Relaxed structures from a DFT study of one CO molecule in hydrogenated amorphous silicon nitride (SiN:H) with 20% H (modelled as Si44N62H26)

They can include metastable forms, forms that only their symmetry keeps from distorting, and reference structures, such as a clean host or a free molecule. Many lattices were held, and may come from another functional. Learned potentials proposed many of the starting structures, and made any amorphous part.

A cell of the film with one added CO (1 C, 26 H, 62 N, 1 O and 44 Si atoms), relaxed in r2SCAN+rVV10:
134
Lattice="11.3956 -0.1484 0.1518 -0.1483 11.091 -0.0746 0.1514 -0.0749 10.7624" pbc="T T T"
N 1.523 4.762 0.121
N 7.641 5.659 0.201
Si 8.624 2.432 0.394
N 5.604 3.981 0.448
N 1.598 10.524 0.383
Si 3.82 7.226 0.492
N 6 10.249 0.473
N 9.843 1.237 0.602
H 2.597 10.535 0.589
Si 11.034 2.435 0.755
N 9.768 3.674 0.909
Si 6.632 6.908 0.923
N 7.223 1.717 1.094
H 3.595 5.9 1.064
N 0.731 7.433 1.081
Si 7.524 9.754 1.125
Si 0.727 9.278 1.264
Si 8.806 5.012 1.429
N 10.549 9.877 1.356
N 3.291 3.057 1.481
H 3.507 8.274 1.491
Si 1.717 3.872 1.593
N 7.602 8.134 1.654
N 0.716 2.439 1.896
Si 5.966 4.458 2.138
N 5.712 6.172 2.226
N 9.654 6.287 2.199
Si -0.013 6.433 2.322
N 8.049 10.759 2.468
N 7.692 4.29 2.575
N 0.64 4.851 2.554
H 5.049 0.09 2.745
Si 7.195 1.138 2.745
Si 9.752 10.357 2.831
N 5.4 1.031 2.938
Si 4.101 2.239 2.88
Si 8.692 7.576 2.92
N 1.269 9.272 2.883
H 1.659 10.169 3.149
Si 0.946 1.574 3.314
N 5.03 3.669 3.419
N 2.71 1.393 3.547
N 9.749 8.79 3.574
N 11.187 0.16 3.748
H 5.243 8.333 3.702
Si 5.795 6.964 3.781
N 0.175 7.04 3.895
Si 0.002 8.701 3.925
N 7.906 2.032 4.093
Si 0.161 4.182 4.098
N 7.525 7.027 4.068
Si 8.204 3.79 4.17
H 2.946 0.923 4.425
N 0.447 2.576 4.603
H 7.835 6.338 4.749
N 9.847 4.36 4.775
Si 5.307 4.357 5.001
N 1.47 4.911 4.981
N 4.888 6.091 5.039
Si 1.035 6.504 5.25
N 7.023 4.406 5.309
Si 10.839 10.885 5.367
N 9.283 0.01 5.462
N 2.355 7.528 5.55
N 0.215 9.454 5.454
Si 8.02 1.205 5.635
H 6.735 10.245 5.551
H 1.845 4.456 5.813
H 8.759 10.39 6.013
C 7.185 8.127 6.123
H 2.675 10.165 6.079
N 6.869 0.02 6.165
Si 3.796 6.783 6.242
Si 1.75 9.028 6.24
Si 0.59 2.41 6.295
H 4.993 2.46 6.321
N 4.64 3.423 6.315
Si 10.185 4.892 6.468
O 8.164 7.745 6.585
N 0.194 0.764 6.677
N 11.239 6.304 6.674
H 1.991 2.59 6.768
N 7.835 2.436 6.91
H 4.309 0.033 6.961
Si 7.376 4.119 6.987
N 11.036 3.522 7.136
H 9.662 9.191 7.166
N 4.169 8.074 7.345
N 8.752 5.083 7.367
N 3.515 5.489 7.386
H 5.146 8.299 7.547
N 4.852 0.41 7.737
Si 6.279 10.897 7.738
H 0.076 4.009 7.847
H 8.578 5.985 7.801
N 9.271 9.905 7.779
Si 4.501 4.174 7.896
N 1.514 8.497 7.89
H 2.374 1.165 8.003
Si 0.125 7.397 7.957
Si 10.566 0.088 8.167
H 10.252 2.322 8.232
H 3.139 5.929 8.232
H 1.495 4.231 8.334
N 6.219 4.437 8.345
H 10.341 8.037 8.358
Si 8.154 1.957 8.532
N 6.549 9.332 8.543
N 9.75 1.484 8.563
Si 3.072 8.375 8.681
N 2.483 0.488 8.752
Si 8.249 9.151 8.947
N 7.104 0.767 9.083
H 8.426 7.691 9.087
Si 4.053 0.211 9.219
N 3.675 3.466 9.299
N 0.264 6.327 9.268
N 11.19 10.617 9.505
Si 1.948 3.599 9.557
N 3.98 9.603 9.576
H 10.786 5.712 9.666
N 8.107 3.136 9.753
N 2.853 7.156 9.904
Si 1.338 0.465 9.964
Si 6.941 4.356 9.993
Si 5.571 9.101 9.988
N 0.989 2.225 10.076
N 8.619 9.882 10.445
N 4.788 1.223 10.465
Si 1.412 6.395 10.505
N 5.585 7.49 10.623
Si 6.429 0.731 10.713
Si 4.411 2.905 10.786
Si 10.081 10.625 10.792

A cell of the film with one added CO (1 C, 26 H, 62 N, 1 O and 44 Si atoms), relaxed in r2SCAN+rVV10:
134
Lattice="11.4759 -0.229 0.0506 -0.2291 11.1888 0.0693 0.0506 0.0698 11.2441" pbc="T T T"
N 0.897 3.972 0.117
Si 1.27 8.441 0.082
O 5.77 4.187 0.167
N 10.544 1.559 0.312
H 2.902 1.748 0.276
Si 6.816 8.451 0.34
N 8.277 9.408 0.341
N 1.108 6.794 0.519
N 5.55 9.639 0.547
H 0.175 9.274 0.618
H 8.769 4.012 0.685
N 2.813 8.967 0.707
C 5.668 3.247 0.801
N 9.773 4.139 0.831
N 2.583 1.913 1.228
H 6.112 6.584 1.44
Si 1.492 3.231 1.547
H 5.047 1.14 1.748
N 6.621 7.428 1.682
Si 10.389 1.199 1.953
Si 8.786 9.702 2.034
Si 1.239 6.271 2.144
N 4.646 0.347 2.26
Si 5.485 10.127 2.259
N 1.975 4.691 2.364
Si 9.881 4.869 2.393
Si 2.834 8.985 2.445
N 10.267 10.642 2.366
Si 2.934 0.758 2.48
H 9.069 1.593 2.504
N 0.201 2.395 2.509
N 8.272 5.552 2.709
N 11.072 6.123 2.726
N 9.064 8.184 2.768
N 1.813 10.419 2.791
H 4.857 6.296 2.918
Si 7.72 7.152 2.923
N 7.195 10.195 2.873
N 2.202 7.445 2.981
H 2.72 4.651 3.056
N 4.49 8.956 3.088
Si 0.144 10.422 3.45
Si 10.315 7.397 3.659
N 2.46 1.821 3.794
Si 5.138 7.452 3.801
Si 0.783 2.033 4.048
N 9.74 3.987 3.962
H 4.708 0.763 4.25
Si 8.533 5.152 4.343
N 6.78 7.343 4.419
N 11.179 8.718 4.36
H 7.294 1.687 4.517
N 0.368 0.449 4.643
Si 2.536 7.232 4.639
Si 7.423 10.607 4.599
N 6.834 0.85 4.87
N 9.491 6.522 4.899
N 9.216 -0.063 4.984
H 9.724 10.433 5.058
N 4.375 0.774 5.218
H 5.424 4.838 5.212
H 7.407 4.776 5.169
N 4.161 7.079 5.155
N 0.466 3.25 5.257
N 1.749 5.867 5.323
Si 3.054 1.732 5.386
N 2.068 8.72 5.36
Si 10.282 3.576 5.531
N 3.282 3.393 5.798
Si 1.774 4.221 5.834
Si 0.46 8.81 5.889
H 2.756 9.073 6.018
N 6.998 9.548 5.956
N 8.915 2.645 6.096
Si 7.094 7.835 6.12
Si 5.726 1.116 6.155
Si 4.821 4.015 6.276
Si 0.576 0.388 6.372
Si 9.209 0.979 6.352
Si 9.909 6.417 6.542
N 2.042 1.177 6.645
N 5.982 2.775 6.631
Si 4.33 6.798 6.835
N -0.036 7.406 6.782
N 10.322 4.739 6.888
Si 1.379 6.461 6.912
Si 7.621 3.293 7.11
H 7.506 4.757 7.136
N 8.444 7.161 7.066
N 0.338 9.987 7.084
N 10.713 0.894 7.181
N 5.787 7.559 7.343
N 5.5 -0.001 7.51
N 7.964 0.617 7.455
N 1.434 4.744 7.541
N 4.318 5.161 7.485
N 2.789 7.309 7.5
Si 6.805 10.383 7.483
H 2.259 1.481 7.59
H 8.22 7.167 8.062
Si 11.191 4.297 8.376
Si 2.985 4.799 8.555
H 4.362 1.972 8.696
N 7.965 2.911 8.761
Si 0.222 9.734 8.815
Si 10.786 1.066 8.887
N 7.178 9.458 8.9
Si 5.042 0.71 9.034
Si 5.966 8.15 8.97
Si 7.915 1.247 9.078
H 3.115 3.457 9.136
N 10.892 2.786 9.231
Si 2.813 7.645 9.162
N 0.599 0.209 9.31
N 10.127 8.962 9.392
H 7.679 3.594 9.453
H 10.078 7.948 9.54
N 9.3 0.36 9.626
N 11.239 5.421 9.585
N 4.325 8.401 9.588
N 1.44 8.676 9.589
N 2.616 5.972 9.756
H 2.773 11.105 9.82
Si 8.725 9.839 9.896
N 6.494 0.935 9.966
N 3.739 11.067 10.156
H 0.773 0.301 10.315
N 6.773 7.372 10.271
Si 1.079 5.63 10.582
H 6.404 6.479 10.592
H 6.535 0.264 10.74
Si 4.122 9.56 10.905
H 9.947 1.062 10.99
Si 10.86 3.238 10.972

A cell of the film with one added CO (1 C, 26 H, 62 N, 1 O and 44 Si atoms), relaxed in r2SCAN+rVV10:
134
Lattice="11.4759 -0.229 0.0506 -0.2291 11.1888 0.0693 0.0506 0.0698 11.2441" pbc="T T T"
N 0.895 3.971 0.123
Si 1.271 8.438 0.087
N 10.539 1.559 0.317
H 2.9 1.751 0.277
Si 6.818 8.445 0.347
N 8.278 9.403 0.346
N 1.108 6.791 0.524
H 0.176 9.272 0.623
N 5.552 9.634 0.551
H 8.767 4.019 0.687
N 2.813 8.964 0.713
N 9.771 4.139 0.836
N 2.58 1.911 1.23
H 6.138 6.569 1.439
Si 1.491 3.229 1.551
C 5.63 4.17 1.571
H 5.021 1.101 1.68
N 6.62 7.428 1.692
Si 10.387 1.198 1.958
Si 8.788 9.7 2.037
Si 1.24 6.27 2.15
N 4.639 0.337 2.244
Si 5.486 10.121 2.261
O 5.511 3.411 2.409
N 1.975 4.689 2.369
Si 9.881 4.868 2.399
N 10.267 10.641 2.369
Si 2.929 0.757 2.481
H 9.068 1.592 2.512
N 0.199 2.393 2.513
Si 2.834 8.985 2.451
N 8.274 5.555 2.716
N 11.073 6.121 2.733
N 9.067 8.184 2.776
N 1.811 10.417 2.796
H 4.847 6.31 2.922
Si 7.722 7.156 2.931
N 7.196 10.192 2.877
N 2.203 7.445 2.986
H 2.707 4.645 3.074
N 4.49 8.959 3.099
Si 0.143 10.421 3.456
Si 10.317 7.396 3.666
N 2.458 1.82 3.794
Si 5.14 7.457 3.81
N 9.738 3.986 3.967
Si 0.781 2.032 4.051
H 4.716 0.781 4.249
Si 8.534 5.151 4.349
N 6.781 7.341 4.427
N 11.181 8.716 4.366
H 7.25 1.679 4.48
N 0.368 0.448 4.648
Si 2.537 7.23 4.644
Si 7.426 10.599 4.605
N 6.838 0.839 4.879
N 9.491 6.521 4.906
N 9.22 -0.075 4.991
H 9.725 10.418 5.072
N 4.378 0.779 5.213
H 5.427 4.841 5.223
H 7.402 4.772 5.167
N 4.162 7.078 5.162
N 0.466 3.248 5.26
N 1.749 5.866 5.328
Si 3.055 1.734 5.386
N 2.07 8.719 5.366
Si 10.281 3.573 5.537
N 3.282 3.395 5.796
Si 1.773 4.219 5.838
Si 0.462 8.808 5.895
H 2.759 9.071 6.024
N 7 9.542 5.963
N 8.917 2.64 6.103
Si 7.096 7.83 6.129
Si 5.726 1.11 6.159
Si 4.822 4.012 6.28
Si 0.577 0.387 6.377
Si 9.208 0.973 6.355
Si 9.911 6.414 6.548
N 2.045 1.175 6.646
N 5.982 2.771 6.633
Si 4.33 6.793 6.842
N -0.035 7.404 6.788
N 10.322 4.736 6.892
Si 1.379 6.458 6.917
Si 7.621 3.287 7.113
H 7.505 4.751 7.136
N 8.444 7.154 7.075
N 0.342 9.986 7.09
N 10.713 0.891 7.185
N 5.788 7.552 7.351
N 5.5 -0.008 7.512
N 7.965 0.609 7.46
N 1.433 4.741 7.546
N 4.317 5.156 7.491
N 2.789 7.306 7.506
Si 6.805 10.376 7.49
H 2.268 1.475 7.592
H 8.218 7.154 8.07
Si 11.191 4.293 8.381
Si 2.983 4.794 8.561
H 4.359 1.964 8.694
N 7.961 2.906 8.765
Si 0.224 9.732 8.821
Si 10.786 1.063 8.891
N 7.178 9.45 8.908
Si 5.043 0.705 9.037
Si 5.966 8.142 8.978
Si 7.914 1.242 9.082
H 3.111 3.451 9.139
N 10.891 2.783 9.235
Si 2.813 7.641 9.168
N 0.599 0.207 9.316
N 10.129 8.959 9.396
H 7.642 3.575 9.459
H 10.08 7.945 9.543
N 9.301 0.356 9.631
N 11.238 5.418 9.59
N 4.326 8.395 9.595
N 1.441 8.673 9.594
N 2.614 5.967 9.761
H 2.774 11.101 9.827
Si 8.726 9.835 9.901
N 6.494 0.927 9.97
N 3.74 11.061 10.16
H 0.774 0.3 10.32
N 6.771 7.361 10.281
Si 1.078 5.627 10.587
H 6.39 6.475 10.608
H 6.537 0.247 10.735
Si 4.123 9.555 10.91
H 9.944 1.061 10.994
Si 10.857 3.237 10.976

A cell of the film with one added CO (1 C, 26 H, 62 N, 1 O and 44 Si atoms), relaxed in r2SCAN+rVV10:
134
Lattice="11.4759 -0.229 0.0506 -0.2291 11.1888 0.0693 0.0506 0.0698 11.2441" pbc="T T T"
N 0.845 3.888 0.124
Si 1.251 8.339 0.088
Si 6.803 8.42 0.335
N 8.255 9.386 0.335
C 1.662 0.034 0.39
O 0.525 0.148 0.355
N 10.092 1.72 0.404
H 3.069 1.945 0.396
N 1.115 6.694 0.514
N 5.529 9.598 0.547
N 2.799 8.881 0.709
H 0.118 9.035 0.715
H 8.749 3.981 0.764
N 9.736 4.246 0.825
N 2.713 2.062 1.341
H 6.066 6.567 1.448
Si 1.454 3.235 1.58
H 5.043 1.101 1.723
N 6.588 7.406 1.68
Si 10.246 1.245 2.024
Si 8.741 9.692 2.036
Si 1.196 6.256 2.161
N 4.637 0.324 2.252
Si 5.457 10.09 2.254
N 1.889 4.68 2.422
Si 9.844 4.907 2.396
Si 2.802 8.961 2.449
N 10.165 10.664 2.407
Si 2.946 0.774 2.51
N 0.192 2.32 2.478
N 8.229 5.548 2.728
N 11.031 6.153 2.72
H 9.062 1.644 2.811
N 9.013 8.176 2.774
N 1.797 10.415 2.812
H 4.821 6.281 2.916
Si 7.676 7.14 2.93
N 7.15 10.171 2.865
H 2.694 4.643 3.043
N 2.17 7.426 2.984
N 4.457 8.936 3.095
Si 0.086 10.424 3.45
Si 10.267 7.399 3.657
N 2.427 1.791 3.826
Si 5.104 7.431 3.807
Si 0.75 1.997 4.044
N 9.73 4.006 3.958
H 4.683 0.736 4.264
N 11.148 8.704 4.334
Si 8.505 5.146 4.354
N 6.741 7.32 4.424
H 7.219 1.646 4.469
N 0.324 0.428 4.643
Si 2.51 7.199 4.637
Si 7.383 10.564 4.593
N 6.802 0.809 4.87
N 9.457 6.523 4.908
N 9.172 -0.111 4.971
H 9.68 10.387 5.074
N 4.345 0.742 5.228
N 0.428 3.221 5.242
H 5.381 4.789 5.191
H 7.387 4.769 5.189
N 4.132 7.05 5.157
N 1.728 5.832 5.315
Si 3.019 1.692 5.407
N 2.035 8.681 5.359
Si 10.245 3.551 5.521
N 3.243 3.353 5.819
Si 1.737 4.185 5.819
Si 0.417 8.763 5.852
N 8.851 2.633 6.048
H 2.71 9.037 6.029
N 6.973 9.51 5.956
Si 7.07 7.8 6.124
Si 5.701 1.08 6.159
Si 9.143 0.966 6.302
Si 4.788 3.976 6.269
Si 0.522 0.356 6.38
Si 9.88 6.382 6.548
N 2.004 1.125 6.649
N 5.948 2.74 6.632
Si 4.305 6.763 6.835
N -0.061 7.362 6.772
N 10.284 4.699 6.892
Si 1.355 6.425 6.9
N 0.244 9.93 7.03
N 10.646 0.912 7.107
Si 7.584 3.266 7.101
H 7.456 4.729 7.147
N 8.414 7.121 7.079
N 5.764 7.519 7.343
N 7.938 0.592 7.446
N 5.487 -0.043 7.502
N 1.397 4.709 7.528
N 4.293 5.125 7.476
N 2.762 7.271 7.5
Si 6.793 10.348 7.48
H 2.204 1.46 7.584
H 8.184 7.109 8.073
Si 11.166 4.241 8.371
Si 2.953 4.744 8.528
H 4.382 1.927 8.721
N 7.961 2.875 8.743
Si 10.749 1.047 8.808
Si 0.208 9.694 8.764
N 7.165 9.418 8.895
N 0.608 0.216 9.04
Si 5.071 0.663 9.033
Si 5.953 8.104 8.968
Si 7.923 1.214 9.074
H 3.078 3.393 9.092
N 10.879 2.732 9.236
Si 2.79 7.582 9.165
H 7.744 3.569 9.449
N 10.136 8.94 9.414
N 9.321 0.31 9.587
N 11.201 5.333 9.614
H 10.114 7.934 9.609
N 4.309 8.31 9.603
N 1.42 8.639 9.59
H 2.868 10.881 9.625
H 1.311 0.553 9.677
N 2.582 5.902 9.74
Si 8.72 9.805 9.891
N 6.514 0.887 9.973
N 3.772 10.962 10.091
N 6.774 7.335 10.268
Si 1.064 5.537 10.586
H 6.404 6.445 10.597
H 6.56 0.198 10.73
Si 4.113 9.484 10.904
H 9.868 1.039 11.01
Si 10.752 3.263 10.979

A cell of the film with one added CO (1 C, 26 H, 62 N, 1 O and 44 Si atoms), relaxed in r2SCAN+rVV10:
134
Lattice="11.4759 -0.229 0.0506 -0.2291 11.1888 0.0693 0.0506 0.0698 11.2441" pbc="T T T"
N 0.969 4.008 0.133
Si 1.292 8.483 0.104
N 10.621 1.57 0.326
H 2.961 1.811 0.311
Si 6.809 8.535 0.371
N 8.285 9.471 0.36
N 1.158 6.832 0.54
N 5.553 9.722 0.575
N 2.829 9.03 0.724
H 0.186 9.295 0.651
H 8.863 3.879 0.807
N 9.854 4.123 0.891
N 2.627 1.966 1.259
H 6.118 6.66 1.466
Si 1.541 3.28 1.58
H 5.053 1.182 1.728
N 6.643 7.494 1.706
Si 10.435 1.237 1.97
Si 8.81 9.753 2.051
Si 1.276 6.324 2.17
N 4.674 0.414 2.289
Si 5.507 10.193 2.286
N 2.004 4.743 2.401
Si 9.932 4.916 2.426
N 10.295 10.686 2.39
Si 2.96 0.814 2.511
H 9.107 1.645 2.49
N 0.241 2.437 2.53
Si 2.859 9.044 2.464
N 8.315 5.603 2.716
N 11.107 6.182 2.742
N 9.092 8.234 2.783
N 1.84 10.475 2.817
H 4.874 6.359 2.932
Si 7.751 7.2 2.935
N 7.221 10.249 2.89
N 2.232 7.505 3.001
H 2.757 4.708 3.086
N 4.514 9.019 3.11
Si 0.171 10.472 3.475
Si 10.341 7.45 3.678
N 2.487 1.873 3.822
Si 5.166 7.511 3.816
N 9.778 4.042 3.984
Si 0.812 2.082 4.074
H 4.736 0.828 4.268
Si 8.561 5.2 4.353
N 6.807 7.389 4.434
N 11.204 8.768 4.382
H 7.332 1.739 4.542
Si 7.449 10.66 4.614
N 0.395 0.499 4.667
Si 2.563 7.292 4.66
N 6.859 0.903 4.879
N 9.519 6.568 4.916
N 9.245 -0.016 4.997
H 9.746 10.474 5.075
N 4.402 0.819 5.234
H 7.428 4.818 5.166
H 5.449 4.893 5.209
N 4.188 7.14 5.17
N 0.498 3.302 5.279
N 1.778 5.922 5.339
Si 3.084 1.781 5.412
N 2.091 8.778 5.383
Si 10.314 3.626 5.554
N 3.314 3.445 5.812
Si 1.809 4.274 5.846
Si 0.482 8.862 5.912
H 2.779 9.133 6.04
N 7.018 9.6 5.964
N 8.945 2.692 6.095
Si 7.116 7.889 6.133
Si 5.754 1.168 6.168
Si 4.856 4.071 6.278
Si 0.604 0.44 6.396
Si 9.239 1.029 6.363
N 6.013 2.83 6.629
Si 9.934 6.466 6.56
N 2.072 1.225 6.67
Si 4.356 6.857 6.849
N -0.012 7.455 6.801
N 10.356 4.788 6.916
Si 1.404 6.51 6.929
Si 7.652 3.338 7.114
H 7.547 4.803 7.142
N 8.467 7.218 7.076
N 0.355 10.039 7.107
N 10.742 0.955 7.197
N 5.805 7.628 7.361
N 5.528 0.057 7.527
N 7.997 0.657 7.461
N 4.357 5.219 7.487
N 2.811 7.36 7.516
Si 6.83 10.435 7.491
H 2.291 1.523 7.617
N 1.476 4.792 7.555
H 8.243 7.249 8.07
Si 11.249 4.339 8.391
Si 3.035 4.857 8.566
H 4.406 2.042 8.697
N 7.989 2.934 8.749
Si 0.242 9.791 8.838
Si 10.811 1.119 8.902
N 7.203 9.516 8.911
Si 5.957 8.245 8.98
Si 5.072 0.778 9.051
Si 7.939 1.289 9.085
H 3.162 3.516 9.149
Si 2.833 7.714 9.173
N 0.632 0.269 9.321
N 10.931 2.839 9.259
H 7.808 3.649 9.439
N 10.151 9.029 9.426
N 9.328 0.416 9.643
N 11.338 5.471 9.594
N 4.316 8.516 9.578
N 1.449 8.722 9.611
H 10.126 8.037 9.686
H 3.019 0.014 9.771
N 2.686 6.031 9.774
Si 8.743 9.898 9.917
N 6.525 0.976 9.981
O 8.457 5.443 9.957
N 3.753 11.161 10.184
H 0.801 0.363 10.327
N 6.685 7.482 10.316
C 9.14 6.211 10.469
Si 1.163 5.667 10.606
H 6.319 6.584 10.623
H 6.563 0.304 10.753
Si 4.127 9.647 10.922
H 10.01 1.085 11.003
Si 10.94 3.248 11.006

A cell of the film with one added CO (1 C, 26 H, 62 N, 1 O and 44 Si atoms), relaxed in r2SCAN+rVV10:
134
Lattice="11.0636 -0.2972 -0.3035 -0.2843 11.68 0.162 -0.305 0.1654 11.3436" pbc="T T T"
N 9.341 0.931 0.162
Si 2.921 8.096 0.374
N 4.601 8.725 0.384
N 6.304 4.748 0.588
N 1.024 0.402 0.706
N 1.393 5.241 0.722
N 6.463 0.119 0.808
Si 4.861 1.003 0.914
N 10.389 3.434 0.989
Si 0.96 3.625 0.988
Si 1.73 10.703 1.011
Si 6.761 3.104 1.125
H 9.922 4.328 1.079
H 5.553 5.141 1.162
Si 10.51 8.124 1.223
H 9.156 8.661 1.421
Si 9.584 2.041 1.469
N 3.331 11.519 1.47
H 7.072 9.114 1.665
H 8.982 10.578 1.829
N 2.352 7.457 1.976
N 0.556 9.682 1.994
N 5.497 2.285 2.053
N 1.941 2.717 2.117
N 8.17 2.757 2.126
N 10.636 6.64 2.09
Si 4.939 8.765 2.113
Si 1.149 6.184 2.154
Si 1.194 1.162 2.296
N 6.456 9.42 2.434
H 7.719 5.389 2.511
Si 6.795 11.116 2.473
N 8.458 11.127 2.508
N 10.693 1.229 2.578
H 4.969 7.355 2.588
H 3.762 4.29 3.201
N 3.71 9.499 3.188
Si 3.27 11.202 3.153
N 8.378 5.224 3.278
H 7.834 8.203 3.259
Si 2.413 3.719 3.435
Si 9.506 6.5 3.44
Si 9.823 0.102 3.487
N 1.277 5.054 3.508
N 1.592 11.556 3.485
Si 2.645 8.175 3.572
Si 0.601 10.142 3.638
Si 5.828 1.744 3.699
Si 8.472 3.553 3.706
N 6.748 0.256 3.783
N 4.276 0.757 3.843
N 8.688 7.957 3.771
N 10.292 10.345 4.149
H 3.27 7.151 4.432
N 1.244 8.761 4.443
N 7.214 2.8 4.59
N 10.03 3.464 4.583
N 10.552 6.231 4.768
Si 9.141 9.223 4.815
N 9.222 0.785 4.944
N 2.37 2.753 4.87
Si 0.226 5.009 4.929
Si 3.573 1.537 5.131
Si 7.682 -0.009 5.235
H 4.871 3.491 5.29
H 6.911 9.406 5.286
N 5.023 2.48 5.369
N 7.738 9.989 5.424
Si 9.979 2.148 5.744
C 5.63 5.894 5.7
Si 0.309 7.914 5.666
O 6.029 6.945 5.864
N 10.131 8.597 6.061
Si 6.613 2.358 6.164
N 1.261 4.842 6.311
Si 1.837 3.249 6.444
N 3.29 0.63 6.548
H -0.094 11.541 6.469
N 6.858 0.632 6.652
H 2.566 11.393 6.692
H 9.026 2.453 6.844
N 0.469 2.286 6.87
N 1.379 7.509 6.895
H 1.82 9.991 6.85
H 6.799 3.306 7.265
N 3.266 3.179 7.469
Si 10.156 9.564 7.486
N -0.249 11.426 7.47
Si 1.563 5.977 7.563
H 7.862 9.166 7.648
Si 1.699 8.898 7.826
Si 3.526 1.504 7.985
N 3.27 5.984 8.036
Si 0.549 1.142 8.181
N 8.607 9.517 8.243
H 4.736 9.731 8.234
Si 6.32 0.061 8.328
N 5.16 1.385 8.646
Si 3.694 4.428 8.586
N 3.172 8.718 8.642
H 9.512 1.066 8.747
N 0.312 9.178 8.795
N 5.43 10.097 8.888
N 2.124 1.331 9.022
N 10.466 1.109 9.119
N 0.678 5.756 9.051
H -0.213 6.246 9.084
Si 3.651 7.171 9.228
N 5.275 4.251 9.251
H 3.152 9.432 9.383
N 7.597 0.029 9.531
N 5.293 7.151 9.788
Si 8.222 10.157 9.777
Si 5.334 2.617 9.905
N 2.673 4.213 9.934
H 7.449 5.657 9.888
H 0.141 2.946 10.218
Si 6.018 5.537 10.234
Si 2.38 2.541 10.315
Si 5.536 8.882 10.32
Si 0.037 9.417 10.429
Si 1.701 5.543 10.462
N 9.835 10.356 10.453
N 2.637 6.969 10.61
Si 10.406 0.361 10.702
H 10.571 6.838 10.743
N 7.183 9.134 10.753
N 3.975 2.129 10.933
N 6.725 2.507 10.884
N 10.369 7.813 10.923
Si 7.393 0.903 11.026
N 0.839 2.872 10.964
H 7.68 8.315 11.105
N 1.647 9.677 11.139

A cell of the film with one added CO (1 C, 26 H, 62 N, 1 O and 44 Si atoms), relaxed in r2SCAN+rVV10:
134
Lattice="11.0636 -0.2972 -0.3035 -0.2843 11.68 0.162 -0.305 0.1654 11.3436" pbc="T T T"
N 9.339 0.931 0.164
Si 2.918 8.101 0.375
N 4.599 8.733 0.383
N 6.293 4.748 0.593
N 1.02 0.409 0.706
N 1.396 5.245 0.729
N 6.464 0.121 0.807
Si 4.863 1.004 0.912
N 10.384 3.436 0.974
Si 0.96 3.631 0.988
Si 1.727 10.71 1.01
Si 6.76 3.107 1.126
H 9.925 4.33 1.091
H 5.532 5.128 1.162
Si 10.51 8.125 1.218
H 9.156 8.66 1.416
Si 9.582 2.046 1.468
N 3.329 11.527 1.47
H 7.074 9.114 1.669
H 8.983 10.577 1.833
N 2.351 7.464 1.98
N 0.552 9.688 1.991
N 5.497 2.285 2.052
N 1.938 2.722 2.12
N 8.169 2.76 2.127
N 10.636 6.646 2.089
Si 4.937 8.77 2.111
Si 1.149 6.191 2.157
Si 1.191 1.168 2.296
N 6.455 9.424 2.434
H 7.708 5.4 2.523
Si 6.796 11.119 2.471
N 8.458 11.129 2.511
N 10.691 1.236 2.579
H 4.965 7.361 2.586
H 3.758 4.293 3.209
N 3.709 9.508 3.186
Si 3.268 11.208 3.152
N 8.382 5.228 3.275
H 7.83 8.204 3.261
Si 2.407 3.723 3.439
Si 9.505 6.506 3.437
Si 9.823 0.107 3.488
N 1.272 5.058 3.51
N 1.59 11.562 3.483
Si 2.65 8.18 3.576
Si 0.6 10.146 3.635
Si 5.827 1.745 3.698
Si 8.467 3.559 3.708
N 6.746 0.258 3.781
N 4.274 0.763 3.846
N 8.686 7.961 3.771
N 10.293 10.352 4.149
H 3.281 7.161 4.438
N 1.245 8.768 4.442
N 7.207 2.804 4.59
N 10.024 3.472 4.59
N 10.551 6.24 4.766
Si 9.141 9.229 4.811
N 9.22 0.79 4.947
N 2.365 2.76 4.876
Si 0.222 5.017 4.932
Si 3.566 1.54 5.134
Si 7.679 -0.005 5.234
H 6.904 9.421 5.237
H 4.852 3.489 5.284
N 5.017 2.483 5.378
N 7.732 9.99 5.42
Si 9.976 2.153 5.747
Si 0.312 7.923 5.665
N 10.13 8.605 6.059
Si 6.61 2.36 6.166
N 1.253 4.851 6.314
Si 1.833 3.261 6.451
H -0.091 11.557 6.468
N 3.286 0.637 6.552
N 6.855 0.635 6.649
H 2.557 11.402 6.702
H 9.02 2.456 6.847
O 7.679 6.099 6.759
H 1.823 9.995 6.847
N 0.465 2.297 6.877
N 1.378 7.515 6.895
H 6.799 3.307 7.266
C 8.664 6.002 7.318
N 3.262 3.192 7.477
Si 10.159 9.576 7.484
N -0.246 11.438 7.469
Si 1.555 5.983 7.57
H 7.859 9.22 7.621
Si 1.699 8.903 7.826
Si 3.526 1.515 7.987
N 3.26 5.99 8.046
Si 0.552 1.151 8.186
N 8.607 9.532 8.235
H 4.725 9.744 8.241
Si 6.318 0.067 8.328
N 5.163 1.395 8.641
Si 3.699 4.439 8.595
N 3.17 8.727 8.647
H 9.514 1.084 8.755
N 0.314 9.193 8.793
N 5.426 10.106 8.89
N 2.127 1.341 9.026
N 10.468 1.115 9.126
N 0.691 5.744 9.057
H -0.298 5.976 9.055
N 5.289 4.258 9.245
Si 3.647 7.178 9.232
H 3.14 9.436 9.392
N 7.597 0.036 9.528
N 5.291 7.156 9.792
Si 8.22 10.162 9.773
Si 5.342 2.625 9.903
H 7.45 5.671 9.918
N 2.709 4.222 9.965
H 0.136 2.902 10.229
Si 6.015 5.544 10.242
Si 2.392 2.551 10.321
Si 5.533 8.888 10.32
Si 0.037 9.42 10.426
Si 1.707 5.541 10.47
N 9.832 10.357 10.452
N 2.633 6.975 10.612
Si 10.4 0.356 10.706
H 10.565 6.844 10.711
N 7.181 9.139 10.748
N 3.986 2.126 10.93
N 6.73 2.512 10.885
N 10.372 7.816 10.918
Si 7.393 0.906 11.025
N 0.853 2.889 10.962
H 7.679 8.32 11.101
N 1.646 9.684 11.139
